Relaxed crystal structures

CdInSbTe (R3m), relaxed in HSE06:
{"group": "R3m", "cell": {"a": 4.629, "c": 22.792}, "sites": [["Cd", "3a", 0, 0, 0], ["In", "3a", 0, 0, 0.4962], ["Sb", "3a", 0, 0, 0.1233], ["Te", "3a", 0, 0, 0.6216]]}

InSb (F-43m), relaxed in HSE06:
{"group": "F-43m", "cell": {"a": 6.547}, "sites": [["In", "4a", 0, 0, 0], ["Sb", "4c", 0.25, 0.25, 0.25]]}
